Relaxed structures from a DFT study of these cases:
- (cyclopentadienyl)tris(dimethylamido)hafnium adsorbed on a full inhibitor layer of benzenethiol (bound by PhSH → C6H5S* + ½ H2; 5.4 per nm²) on bare Cu(111)
- the reaction [C6H5S]* + HfCp(NMe2)3 → NMe2* + [C6H5S]Hf(C5H5)(NMe2)2 (HfCp(NMe2)3 = (cyclopentadienyl)tris(dimethylamido)hafnium) at a full inhibitor layer of benzenethiol (bound by PhSH → C6H5S* + ½ H2; 5.4 per nm²) on bare Cu(111)
- the reaction HfCp(NMe2)3 → C11H22HfN3* + H* (by C-H scission; HfCp(NMe2)3 = (cyclopentadienyl)tris(dimethylamido)hafnium) at a full inhibitor layer of benzenethiol (bound by PhSH → C6H5S* + ½ H2; 5.4 per nm²) on bare Cu(111)
- (cyclopentadienyl)tris(dimethylamido)hafnium adsorbed on a full inhibitor layer of benzenethiol (bound by PhSH → C6H5S* + ½ H2; 5.4 per nm²), less one molecule per cell, on bare Cu(111)
- the reaction [C6H5S]* + HfCp(NMe2)3 → NMe2* + [C6H5S]Hf(C5H5)(NMe2)2 (HfCp(NMe2)3 = (cyclopentadienyl)tris(dimethylamido)hafnium) at a full inhibitor layer of benzenethiol (bound by PhSH → C6H5S* + ½ H2; 5.4 per nm²), less one molecule per cell, on bare Cu(111)
- the reaction HfCp(NMe2)3 → C11H22HfN3* + H* (by C-H scission; HfCp(NMe2)3 = (cyclopentadienyl)tris(dimethylamido)hafnium) at a full inhibitor layer of benzenethiol (bound by PhSH → C6H5S* + ½ H2; 5.4 per nm²), less one molecule per cell, on bare Cu(111)
- the reaction HfCp(NMe2)3 → Hf(C5H5)(NMe2)2* + NMe2* (HfCp(NMe2)3 = (cyclopentadienyl)tris(dimethylamido)hafnium) at a full inhibitor layer of benzenethiol (bound by PhSH → C6H5S* + ½ H2; 5.4 per nm²), less one molecule per cell, on bare Cu(111)

They can include metastable forms and reference structures, such as a clean host or a free molecule. Learned potentials proposed many of the starting structures, and made any amorphous part.

A slab (C53Cu108H58HfN3S7), relaxed in r2SCAN+rVV10 with the first 54 atoms held:
230
Lattice="13.0813 0 0 -6.5407 11.3288 0 0 0 32.5" pbc="T T F"
Cu 2.907 0 6
Cu 7.267 0 6
Cu 11.628 0 6
Cu 0.727 1.259 6
Cu 5.087 1.259 6
Cu 9.448 1.259 6
Cu -1.454 2.518 6
Cu 2.907 2.518 6
Cu 7.267 2.518 6
Cu 0.727 3.776 6
Cu 5.087 3.776 6
Cu 9.448 3.776 6
Cu -1.454 5.035 6
Cu 2.907 5.035 6
Cu 7.267 5.035 6
Cu -3.634 6.294 6
Cu 0.727 6.294 6
Cu 5.087 6.294 6
Cu -1.454 7.553 6
Cu 2.907 7.553 6
Cu 7.267 7.553 6
Cu -3.634 8.811 6
Cu 0.727 8.811 6
Cu 5.087 8.811 6
Cu -5.814 10.07 6
Cu -1.453 10.07 6
Cu 2.907 10.07 6
Cu 1.454 0 8.056
Cu 5.814 0 8.056
Cu 10.174 0 8.056
Cu -0.727 1.259 8.056
Cu 3.634 1.259 8.056
Cu 7.994 1.259 8.056
Cu 1.454 2.518 8.056
Cu 5.814 2.518 8.056
Cu 10.174 2.518 8.056
Cu -0.727 3.776 8.056
Cu 3.634 3.776 8.056
Cu 7.994 3.776 8.056
Cu -2.907 5.035 8.056
Cu 1.454 5.035 8.056
Cu 5.814 5.035 8.056
Cu -0.727 6.294 8.056
Cu 3.634 6.294 8.056
Cu 7.994 6.294 8.056
Cu -2.907 7.553 8.056
Cu 1.454 7.553 8.056
Cu 5.814 7.553 8.056
Cu -5.087 8.811 8.056
Cu -0.727 8.811 8.056
Cu 3.634 8.811 8.056
Cu -2.907 10.07 8.056
Cu 1.454 10.07 8.056
Cu 5.814 10.07 8.056
Cu 6.534 1.242 10.11
Cu 10.884 1.245 10.097
Cu 2.177 1.263 10.091
Cu -0.013 2.515 10.111
Cu 4.346 2.509 10.078
Cu 8.705 2.504 10.094
Cu 2.168 3.754 10.104
Cu 6.526 3.767 10.123
Cu 10.885 3.754 10.127
Cu -0.006 5.015 10.094
Cu 4.353 5.012 10.108
Cu 8.709 5.02 10.1
Cu -2.188 6.275 10.094
Cu 2.163 6.279 10.093
Cu 6.538 6.285 10.114
Cu -0.015 7.524 10.146
Cu 4.371 7.549 10.096
Cu 8.713 7.539 10.136
Cu -2.191 8.778 10.084
Cu 2.176 8.809 10.084
Cu 6.533 8.796 10.088
Cu -4.367 10.038 10.086
Cu 0.002 10.043 10.095
Cu -2.194 11.305 10.071
Cu 2.164 11.311 10.099
Cu 6.515 11.318 10.083
Cu 4.361 10.064 10.15
Cu 2.891 0.003 12.093
Cu 0.752 1.234 12.095
Cu 5.048 1.206 12.084
Cu 9.398 1.238 12.1
Cu 7.218 2.425 12.146
Cu -1.478 5.023 12.109
Cu 2.873 5.045 12.105
Cu 7.241 5.087 12.146
Cu 5.031 6.208 12.128
Cu 9.441 6.238 12.136
Cu 2.912 7.539 12.066
Cu 0.711 8.738 12.145
Cu -5.802 10.099 12.091
Cu -1.477 10.067 12.076
Cu 2.952 10.057 12.147
Cu 7.202 0.009 12.163
Cu 11.683 0.005 12.203
Cu -1.425 2.524 12.167
Cu 2.894 2.457 12.179
Cu 0.752 3.722 12.172
Cu 5.105 3.71 12.162
Cu 9.473 3.754 12.155
Cu 0.743 6.282 12.188
Cu -1.45 7.549 12.17
Cu 7.297 7.584 12.158
Cu -3.66 8.913 12.173
Cu 5.094 8.872 12.175
S 7.969 3.756 13.832
S 5.761 7.519 13.843
S 1.493 10.11 13.842
S 11.017 1.288 13.938
S -2.939 7.647 13.879
S 3.757 3.526 13.972
S 0.151 5.017 13.956
H 4.158 0.607 14.313
H 0.832 1.232 14.587
H 2.508 6.65 14.653
H -0.212 7.881 14.907
H -2.724 4.992 14.97
C 4.212 1.095 15.286
C 4.073 2.479 15.379
H 6.317 9.903 15.375
C 0.252 1.329 15.504
C 11.941 1.396 15.455
C 8.553 3.945 15.499
C 1.033 5.316 15.478
C 6.212 7.758 15.542
C -2.277 7.988 15.498
H 3.624 9.088 15.489
C 1.934 10.414 15.532
C 2.126 6.179 15.555
C -0.903 8.033 15.727
H 6.876 0.482 15.826
C 9.737 4.624 15.779
H 6.18 5.651 15.976
C 6.4 9.048 16.038
C 3 9.725 16.107
H 6.835 2.924 16.297
H -2.024 10.589 16.34
C 1.146 11.271 16.296
C 4.403 0.332 16.43
C 6.322 6.647 16.381
H -4.242 8.143 16.35
C 7.758 3.442 16.529
C -3.179 8.188 16.542
C 11.202 1.522 16.631
H 10.121 1.571 16.585
C 4.121 3.094 16.632
H -0.285 4.01 16.559
C 0.551 4.693 16.629
C 0.898 1.381 16.732
H 3.993 4.166 16.707
H 1.977 1.327 16.766
C 2.722 6.423 16.785
H 3.583 7.078 16.839
C -0.433 8.276 17.013
C 10.105 4.83 17.103
H 0.635 8.305 17.191
H -2.071 5.387 17.319
C 6.68 9.223 17.388
C 3.238 9.859 17.468
C 7.935 0.064 17.656
C 4.444 0.941 17.68
C 6.604 6.837 17.728
C 4.3 2.323 17.775
C 8.153 3.636 17.845
C -2.697 8.452 17.817
H 6.819 10.227 17.768
C 0.165 1.501 17.91
C 11.859 1.569 17.854
C 1.146 4.957 17.856
C 2.229 5.826 17.941
H 4.065 9.323 17.918
C 9.32 4.335 18.139
C -1.327 8.489 18.058
H 7.302 0.716 18.248
C 6.774 8.122 18.235
C 2.428 10.677 18.25
H 6.7 5.974 18.377
H 4.579 0.336 18.57
H 7.527 3.257 18.644
H -3.403 8.636 18.618
H 4.311 2.809 18.744
H 0.761 4.47 18.745
H 11.271 1.641 18.761
H 0.68 1.536 18.864
H 2.696 6.031 18.898
H -0.952 8.689 19.056
H 9.605 4.498 19.173
H 6.985 8.266 19.289
H 2.618 10.768 19.314
H 9.163 6.765 19.766
H -1.632 5.793 19.961
H 8.873 1.886 20.074
H 5.735 3.913 20.084
H 6.663 2.503 20.613
H 11.259 2.959 20.589
C 9.119 6.738 20.864
C 6.102 3.368 20.967
C 9.31 1.999 21.056
C -1.79 5.793 21.052
H 8.067 6.657 21.149
H -3.586 7.704 21.236
C 10.578 2.56 21.325
N -3.186 5.632 21.399
H 5.74 5.954 21.433
H -1.402 6.753 21.424
H 5.212 2.997 21.502
H -1.179 5.002 21.488
N 6.909 4.222 21.809
C 8.725 1.628 22.292
C 6.091 5.334 22.273
H 7.75 1.183 22.426
Hf 8.885 4.154 22.38
C 10.778 2.544 22.724
H 5.195 4.973 22.801
H 6.65 5.973 22.959
C 9.632 1.964 23.323
H -1.437 2.919 23.25
H -2.936 6.546 24.027
N 8.751 5.001 24.23
H 9.476 1.816 24.382
H 7.294 3.586 24.776
C 9.517 6.09 24.793
C 7.888 4.391 25.219
H 8.858 6.871 25.205
H 7.181 5.122 25.64
H -2.915 5.755 25.617
H 8.455 3.966 26.063

A slab (C42Cu108H35S7), relaxed in r2SCAN+rVV10 with the first 54 atoms held:
192
Lattice="13.0813 0 0 -6.5407 11.3288 0 0 0 27.5" pbc="T T F"
Cu 2.907 0 6
Cu 7.267 0 6
Cu 11.628 0 6
Cu 0.727 1.259 6
Cu 5.087 1.259 6
Cu 9.448 1.259 6
Cu -1.454 2.518 6
Cu 2.907 2.518 6
Cu 7.267 2.518 6
Cu 0.727 3.776 6
Cu 5.087 3.776 6
Cu 9.448 3.776 6
Cu -1.454 5.035 6
Cu 2.907 5.035 6
Cu 7.267 5.035 6
Cu -3.634 6.294 6
Cu 0.727 6.294 6
Cu 5.087 6.294 6
Cu -1.454 7.553 6
Cu 2.907 7.553 6
Cu 7.267 7.553 6
Cu -3.634 8.811 6
Cu 0.727 8.811 6
Cu 5.087 8.811 6
Cu -5.814 10.07 6
Cu -1.453 10.07 6
Cu 2.907 10.07 6
Cu 1.454 0 8.055
Cu 5.814 0 8.055
Cu 10.174 0 8.055
Cu -0.727 1.259 8.055
Cu 3.634 1.259 8.055
Cu 7.994 1.259 8.055
Cu 1.454 2.518 8.055
Cu 5.814 2.518 8.055
Cu 10.174 2.518 8.055
Cu -0.727 3.776 8.055
Cu 3.634 3.776 8.055
Cu 7.994 3.776 8.055
Cu -2.907 5.035 8.055
Cu 1.454 5.035 8.055
Cu 5.814 5.035 8.055
Cu -0.727 6.294 8.055
Cu 3.634 6.294 8.055
Cu 7.994 6.294 8.055
Cu -2.907 7.553 8.055
Cu 1.454 7.553 8.055
Cu 5.814 7.553 8.055
Cu -5.087 8.811 8.055
Cu -0.727 8.811 8.055
Cu 3.634 8.811 8.055
Cu -2.907 10.07 8.055
Cu 1.454 10.07 8.055
Cu 5.814 10.07 8.055
Cu 6.535 1.248 10.115
Cu 10.884 1.25 10.101
Cu 2.178 1.267 10.095
Cu -0.014 2.52 10.118
Cu 4.347 2.513 10.081
Cu 8.706 2.509 10.101
Cu 2.167 3.756 10.109
Cu 6.527 3.772 10.131
Cu 10.883 3.758 10.138
Cu -0.006 5.018 10.096
Cu 4.354 5.014 10.112
Cu 8.711 5.024 10.108
Cu -2.186 6.279 10.099
Cu 2.165 6.283 10.095
Cu 6.542 6.286 10.119
Cu -0.013 7.529 10.15
Cu 8.717 7.542 10.14
Cu 4.375 7.553 10.098
Cu -2.189 8.783 10.088
Cu 2.177 8.813 10.085
Cu 6.537 8.8 10.089
Cu -4.364 10.042 10.09
Cu 0.004 10.047 10.099
Cu -2.191 11.31 10.075
Cu 2.166 11.317 10.101
Cu 6.516 11.322 10.087
Cu 4.365 10.07 10.151
Cu 2.893 0.008 12.099
Cu 0.752 1.239 12.101
Cu 5.05 1.211 12.092
Cu 9.399 1.244 12.105
Cu -1.48 5.026 12.115
Cu 2.874 5.047 12.109
Cu 5.033 6.206 12.131
Cu 9.444 6.245 12.146
Cu 2.916 7.543 12.068
Cu 0.714 8.742 12.149
Cu -5.799 10.106 12.095
Cu -1.474 10.072 12.083
Cu 2.958 10.063 12.144
Cu 7.204 0.017 12.167
Cu 11.684 0.014 12.212
Cu 7.221 2.434 12.158
Cu -1.429 2.526 12.183
Cu 2.893 2.46 12.185
Cu 0.75 3.727 12.181
Cu 5.103 3.712 12.172
Cu 9.466 3.76 12.176
Cu 7.245 5.088 12.16
Cu 0.746 6.286 12.188
Cu -1.448 7.554 12.178
Cu 7.301 7.587 12.158
Cu -3.657 8.918 12.178
Cu 5.099 8.882 12.172
S 5.759 7.525 13.832
S 1.503 10.114 13.836
S 7.96 3.76 13.864
S -2.938 7.655 13.889
S 11.014 1.284 13.959
S 3.754 3.509 13.984
S 0.145 5.032 13.958
H 4.128 0.582 14.344
H 0.83 1.153 14.578
H 2.502 6.684 14.634
H -0.208 7.974 14.89
H -2.724 4.993 14.991
C 4.206 1.08 15.311
C 4.084 2.466 15.392
H 6.379 9.892 15.369
C 0.266 1.294 15.499
C 11.958 1.403 15.465
C 8.556 3.945 15.53
C 1.046 5.333 15.468
C 2.133 6.204 15.537
C 6.223 7.749 15.529
C -2.267 7.965 15.511
H 3.66 9.123 15.47
C 1.952 10.423 15.522
C -0.894 8.066 15.724
H 6.875 0.469 15.821
C 9.743 4.622 15.803
H 6.142 5.642 15.953
C 6.441 9.033 16.029
C 3.033 9.753 16.091
H 6.852 2.911 16.34
C 1.156 11.271 16.288
C 6.305 6.632 16.362
H -4.222 7.971 16.399
H -2.044 10.579 16.383
C 4.402 0.327 16.461
C 11.238 1.588 16.646
H 10.158 1.67 16.612
C 4.161 3.094 16.638
C 7.773 3.435 16.566
H -0.254 4.015 16.556
C 0.579 4.704 16.621
C -3.16 8.073 16.577
H 2.006 1.276 16.74
C 0.929 1.363 16.716
H 4.046 4.168 16.703
C 2.738 6.448 16.762
H 3.592 7.111 16.811
C -0.417 8.282 17.012
C 10.123 4.82 17.124
H 0.652 8.356 17.177
H -2.05 5.372 17.337
C 6.724 9.196 17.379
C 3.28 9.898 17.449
C 7.954 0.075 17.644
C 4.478 0.949 17.703
C 6.585 6.811 17.71
C 4.358 2.334 17.785
C 1.182 4.968 17.844
H 6.887 10.195 17.763
C 0.217 1.547 17.898
C 11.914 1.661 17.858
C 8.179 3.622 17.881
C 2.259 5.844 17.921
C -2.673 8.298 17.856
H 4.119 9.376 17.894
C -1.302 8.401 18.078
H 7.32 0.722 18.24
C 9.346 4.324 18.165
C 6.785 8.09 18.223
C 2.464 10.709 18.232
H 6.652 5.943 18.355
H 4.623 0.352 18.596
H 4.404 2.833 18.747
H 7.567 3.225 18.685
H 0.805 4.478 18.735
H -3.373 8.386 18.679
H 0.747 1.607 18.842
H 11.344 1.808 18.769
H 2.731 6.053 18.875
H -0.921 8.571 19.079
H 9.651 4.485 19.193
H 6.998 8.224 19.278
H 2.661 10.81 19.293

A slab (C42Cu108H35S7), relaxed in r2SCAN+rVV10 with the first 54 atoms held:
192
Lattice="13.0813 0 0 -6.5407 11.3288 0 0 0 27.5" pbc="T T F"
Cu 2.907 0 6
Cu 7.267 0 6
Cu 11.628 0 6
Cu 0.727 1.259 6
Cu 5.087 1.259 6
Cu 9.448 1.259 6
Cu -1.454 2.518 6
Cu 2.907 2.518 6
Cu 7.267 2.518 6
Cu 0.727 3.776 6
Cu 5.087 3.776 6
Cu 9.448 3.776 6
Cu -1.454 5.035 6
Cu 2.907 5.035 6
Cu 7.267 5.035 6
Cu -3.634 6.294 6
Cu 0.727 6.294 6
Cu 5.087 6.294 6
Cu -1.454 7.553 6
Cu 2.907 7.553 6
Cu 7.267 7.553 6
Cu -3.634 8.811 6
Cu 0.727 8.811 6
Cu 5.087 8.811 6
Cu -5.814 10.07 6
Cu -1.453 10.07 6
Cu 2.907 10.07 6
Cu 1.454 0 8.055
Cu 5.814 0 8.055
Cu 10.174 0 8.055
Cu -0.727 1.259 8.055
Cu 3.634 1.259 8.055
Cu 7.994 1.259 8.055
Cu 1.454 2.518 8.055
Cu 5.814 2.518 8.055
Cu 10.174 2.518 8.055
Cu -0.727 3.776 8.055
Cu 3.634 3.776 8.055
Cu 7.994 3.776 8.055
Cu -2.907 5.035 8.055
Cu 1.454 5.035 8.055
Cu 5.814 5.035 8.055
Cu -0.727 6.294 8.055
Cu 3.634 6.294 8.055
Cu 7.994 6.294 8.055
Cu -2.907 7.553 8.055
Cu 1.454 7.553 8.055
Cu 5.814 7.553 8.055
Cu -5.087 8.811 8.055
Cu -0.727 8.811 8.055
Cu 3.634 8.811 8.055
Cu -2.907 10.07 8.055
Cu 1.454 10.07 8.055
Cu 5.814 10.07 8.055
Cu 4.361 0.001 10.098
Cu 2.143 1.247 10.104
Cu 10.901 1.246 10.105
Cu -0.01 2.513 10.119
Cu 4.346 2.508 10.09
Cu 8.7 2.511 10.095
Cu 2.163 3.743 10.104
Cu 6.538 3.773 10.115
Cu 10.877 3.763 10.12
Cu 0.001 5.018 10.095
Cu 4.353 5.015 10.108
Cu 8.709 5.033 10.106
Cu -2.183 6.292 10.092
Cu 2.163 6.278 10.082
Cu 6.538 6.292 10.126
Cu -4.352 7.546 10.125
Cu 4.36 7.542 10.078
Cu -2.18 8.793 10.091
Cu 2.17 8.811 10.094
Cu 6.533 8.8 10.086
Cu -4.36 10.049 10.103
Cu 0.005 10.053 10.107
Cu 2.164 11.309 10.094
Cu 6.521 11.319 10.078
Cu 6.526 1.239 10.15
Cu -0.009 7.527 10.152
Cu 4.352 10.047 10.151
Cu 2.892 0.004 12.106
Cu 9.444 1.246 12.071
Cu 2.819 2.461 12.132
Cu -1.489 2.585 12.15
Cu 5.108 3.802 12.134
Cu -1.458 5.046 12.085
Cu 2.879 5.012 12.101
Cu 4.993 6.241 12.134
Cu 9.463 6.255 12.142
Cu 2.895 7.534 12.06
Cu 7.357 7.606 12.134
Cu -5.804 10.083 12.087
Cu -1.454 10.094 12.091
Cu 7.247 0.014 12.2
Cu 0.702 1.222 12.175
Cu 5.053 1.244 12.202
Cu 7.252 2.456 12.153
Cu 0.732 3.744 12.18
Cu 9.47 3.774 12.17
Cu 7.248 5.103 12.165
Cu 0.757 6.298 12.197
Cu -1.419 7.562 12.181
Cu 0.712 8.761 12.152
Cu 5.082 8.798 12.173
Cu -3.629 8.922 12.185
Cu 2.94 10.056 12.174
Cu 5.073 11.254 12.159
S 5.909 7.496 13.828
S 12.25 1.263 13.879
S 4.253 2.62 13.87
S 8.033 3.822 13.887
S -2.888 7.681 13.891
S 1.508 10.089 13.916
S 0.457 5.051 14.036
H 2.757 6.858 14.633
H 1.817 0.419 14.832
H 5.374 0.111 14.885
H -2.381 4.497 14.91
H 4.74 9.876 15.036
H 8.82 1.345 15.071
H -0.482 7.187 15.402
C -0.063 1.246 15.482
C 4.649 2.044 15.5
C 8.652 4.197 15.513
C 1.502 5.311 15.459
C 2.502 6.282 15.52
C 5.957 8.156 15.474
C -2.422 8.092 15.559
C 1.874 10.62 15.577
C 1.23 0.766 15.679
C 5.18 0.776 15.723
C 9.996 4.493 15.736
C 5.271 9.322 15.803
C 8.745 0.613 15.869
H -4.29 9.074 15.981
C -1.193 7.669 16.063
H 7.189 6.538 16.167
H 1.532 8.651 16.348
H 11.264 2.083 16.388
H 3.978 3.888 16.375
H 6.709 3.918 16.391
C 6.646 7.431 16.446
C -3.346 8.731 16.386
H 0.419 3.815 16.55
C -0.819 1.704 16.56
C 4.397 2.908 16.567
C 7.746 4.171 16.575
C 1.18 4.581 16.606
C 1.773 9.675 16.596
C 3.149 6.531 16.727
H 3.908 7.3 16.774
C 5.464 0.378 17.022
C 1.757 0.738 16.963
C -2.659 4.782 17.027
H 2.765 0.372 17.113
C 5.268 9.751 17.123
C 8.942 0.984 17.194
H -1.616 5.02 17.198
H -0.661 10.722 17.194
H 9.177 2.015 17.427
C -0.917 7.835 17.414
H 4.731 10.652 17.382
C -3.052 8.898 17.732
C -0.283 1.669 17.841
C 1.827 4.838 17.806
H 0.028 7.475 17.808
C 6.633 7.871 17.761
C 4.688 2.498 17.86
C 8.185 4.467 17.858
C 2.809 5.822 17.875
C 1.973 10.058 17.914
C 1.004 1.185 18.045
C 5.224 1.235 18.091
C 9.521 4.781 18.088
C 5.941 9.029 18.104
C 8.818 0.051 18.219
C -1.847 8.438 18.254
H -3.777 9.388 18.371
H 7.178 7.308 18.51
H -0.879 2.026 18.675
H 4.49 3.173 18.686
H 1.562 4.257 18.683
H 7.474 4.446 18.677
H 1.893 9.315 18.7
H 3.315 6.035 18.81
H 1.429 1.161 19.042
H 5.458 0.914 19.1
H 9.863 5.021 19.088
H 5.931 9.377 19.131
H 8.967 0.355 19.248
H -1.629 8.56 19.309

A slab (C53Cu108H58HfN3S7), relaxed in r2SCAN+rVV10 with the first 54 atoms held:
230
Lattice="13.0813 0 0 -6.5407 11.3288 0 0 0 32.5" pbc="T T F"
Cu 2.907 0 6
Cu 7.267 0 6
Cu 11.628 0 6
Cu 0.727 1.259 6
Cu 5.087 1.259 6
Cu 9.448 1.259 6
Cu -1.454 2.518 6
Cu 2.907 2.518 6
Cu 7.267 2.518 6
Cu 0.727 3.776 6
Cu 5.087 3.776 6
Cu 9.448 3.776 6
Cu -1.454 5.035 6
Cu 2.907 5.035 6
Cu 7.267 5.035 6
Cu -3.634 6.294 6
Cu 0.727 6.294 6
Cu 5.087 6.294 6
Cu -1.454 7.553 6
Cu 2.907 7.553 6
Cu 7.267 7.553 6
Cu -3.634 8.811 6
Cu 0.727 8.811 6
Cu 5.087 8.811 6
Cu -5.814 10.07 6
Cu -1.453 10.07 6
Cu 2.907 10.07 6
Cu 1.454 0 8.056
Cu 5.814 0 8.056
Cu 10.174 0 8.056
Cu -0.727 1.259 8.056
Cu 3.634 1.259 8.056
Cu 7.994 1.259 8.056
Cu 1.454 2.518 8.056
Cu 5.814 2.518 8.056
Cu 10.174 2.518 8.056
Cu -0.727 3.776 8.056
Cu 3.634 3.776 8.056
Cu 7.994 3.776 8.056
Cu -2.907 5.035 8.056
Cu 1.454 5.035 8.056
Cu 5.814 5.035 8.056
Cu -0.727 6.294 8.056
Cu 3.634 6.294 8.056
Cu 7.994 6.294 8.056
Cu -2.907 7.553 8.056
Cu 1.454 7.553 8.056
Cu 5.814 7.553 8.056
Cu -5.087 8.811 8.056
Cu -0.727 8.811 8.056
Cu 3.634 8.811 8.056
Cu -2.907 10.07 8.056
Cu 1.454 10.07 8.056
Cu 5.814 10.07 8.056
Cu 6.549 1.237 10.123
Cu 10.905 1.243 10.1
Cu 2.163 1.252 10.121
Cu -0.016 2.497 10.1
Cu 4.355 2.497 10.093
Cu 8.706 2.514 10.096
Cu 2.169 3.767 10.118
Cu 6.527 3.771 10.115
Cu 10.881 3.751 10.128
Cu 0.002 5.023 10.084
Cu 4.342 5.022 10.142
Cu 8.704 5.021 10.088
Cu -2.194 6.289 10.084
Cu 2.172 6.273 10.086
Cu 6.532 6.293 10.124
Cu -0.016 7.531 10.134
Cu 4.36 7.541 10.088
Cu 8.709 7.559 10.138
Cu -2.202 8.795 10.105
Cu 2.171 8.81 10.105
Cu 6.53 8.808 10.105
Cu -4.357 10.036 10.083
Cu 0.005 10.056 10.087
Cu -2.182 11.32 10.097
Cu 2.177 11.307 10.083
Cu 6.542 11.315 10.09
Cu 4.351 10.041 10.153
Cu 5.133 1.161 12.145
Cu 9.456 1.246 12.064
Cu 2.865 2.505 12.136
Cu 7.27 2.466 12.14
Cu 0.66 3.728 12.113
Cu 5.082 3.789 12.15
Cu -1.466 5.039 12.076
Cu 7.232 5.092 12.142
Cu 9.423 6.265 12.093
Cu 2.898 7.56 12.067
Cu 0.703 8.769 12.135
Cu -1.432 10.05 12.078
Cu -5.784 10.078 12.12
Cu -3.62 11.31 12.121
Cu 5.088 11.275 12.131
Cu 0.742 1.246 12.164
Cu 11.582 2.549 12.184
Cu 9.472 3.778 12.18
Cu 2.903 5.054 12.189
Cu 0.707 6.319 12.162
Cu 5.026 6.271 12.161
Cu -1.435 7.55 12.167
Cu 7.296 7.584 12.163
Cu 5.092 8.809 12.2
Cu 2.953 10.071 12.199
Cu 0.749 11.319 12.169
Cu -3.623 8.844 12.316
H -4.408 10.189 13.117
S -0.661 1.289 13.928
S 4.445 2.443 13.851
S 8.059 3.949 13.918
S 1.364 5.034 13.898
S 1.503 10.132 13.948
S -2.742 7.54 14.004
S 5.798 7.541 13.97
H 9.152 1.44 14.811
H 2.618 7.459 14.935
H 4.718 10.135 14.874
H 2.105 1.489 14.971
H -2.304 4.469 14.961
H -3.381 10.235 14.962
H 3.866 4.823 15.34
C 0.029 1.602 15.534
C 4.757 2.881 15.535
C 8.695 4.393 15.513
C 1.448 5.745 15.516
C -2.297 8.443 15.462
C 1.66 10.965 15.512
C 5.45 8.233 15.572
C 8.789 0.889 15.673
C 4.927 9.518 15.742
C -2.78 9.731 15.711
C 1.402 1.644 15.783
C 10.06 4.529 15.775
C 2.159 6.919 15.758
H 5.77 1.039 16.003
C 4.289 4.101 16.027
H -1.097 6.825 16.211
H 6.725 4.353 16.347
H 11.157 1.794 16.369
C 5.371 1.967 16.395
H 0.316 4.142 16.364
C -1.505 7.804 16.422
H 0.706 9.319 16.477
C -0.867 1.823 16.58
C 7.776 4.472 16.562
C 0.854 5.057 16.572
H 6.085 6.434 16.554
C 1.184 10.275 16.625
C 5.689 7.431 16.693
C -2.488 10.354 16.912
C 8.902 1.423 16.952
C 4.667 9.99 17.021
H 3.674 0.024 17.086
C 1.85 1.942 17.064
H 9.341 2.4 17.084
C -2.597 4.693 17.089
C 2.284 7.38 17.059
H 7.448 9.649 17.064
H 4.247 10.978 17.146
H 2.912 2.039 17.242
H 2.84 8.286 17.24
H -1.54 4.777 17.296
H 8.434 7.708 17.263
C 4.356 4.368 17.388
C -1.245 8.43 17.631
C 5.437 2.249 17.754
H 3.961 5.305 17.759
C -0.412 2.093 17.861
C 8.213 4.626 17.868
C 0.978 5.534 17.87
C -1.737 9.707 17.886
C 1.341 10.8 17.899
C 5.412 7.908 17.965
C 8.475 0.715 18.069
C 0.955 2.169 18.106
C 9.574 4.721 18.139
C 1.702 6.694 18.12
C 4.916 9.198 18.14
C -5.307 9.957 18.054
C 4.91 3.434 18.26
C -4.455 7.785 18.334
H 5.909 1.529 18.413
H -0.615 7.928 18.356
H -5.499 10.977 18.364
H -3.427 7.472 18.513
H -1.133 2.279 18.652
H 7.482 4.64 18.671
H 0.522 4.981 18.685
H 5.578 7.262 18.823
N -4.658 9.15 18.823
H -1.477 10.217 18.807
H 0.993 10.228 18.754
H 7.954 7.111 18.866
H 8.592 1.147 19.058
H 1.327 2.44 19.087
H 1.823 7.062 19.135
H 4.674 9.57 19.13
H 3.151 0.866 19.209
H 9.927 4.811 19.161
H 4.944 3.634 19.326
H -1.569 6.616 19.968
C 3.104 0.549 20.24
H 0.039 8.427 20.58
H 5.242 0.253 20.747
H 0.916 0.54 20.666
H -3.196 6.666 20.665
H 6.447 9.201 20.727
C -2.15 6.931 20.846
Hf -3.702 9.419 20.781
C 1.927 0.378 21.012
C 4.208 0.223 21.054
N -2.004 8.359 21.109
C -0.625 8.659 21.426
H 6.033 7.651 21.457
C 6.614 8.573 21.606
H -1.807 6.34 21.708
H -0.495 9.71 21.677
N 8.025 8.278 21.775
H -0.277 8.059 22.279
C -2.819 11.167 22.327
C -4.232 11.272 22.306
H 6.192 9.088 22.482
H 7.739 6.463 22.813
C 8.249 7.431 22.927
H -3.768 7.242 23.065
H -4.9 11.047 23.124
H -2.222 10.84 23.165
H 7.863 7.892 23.849
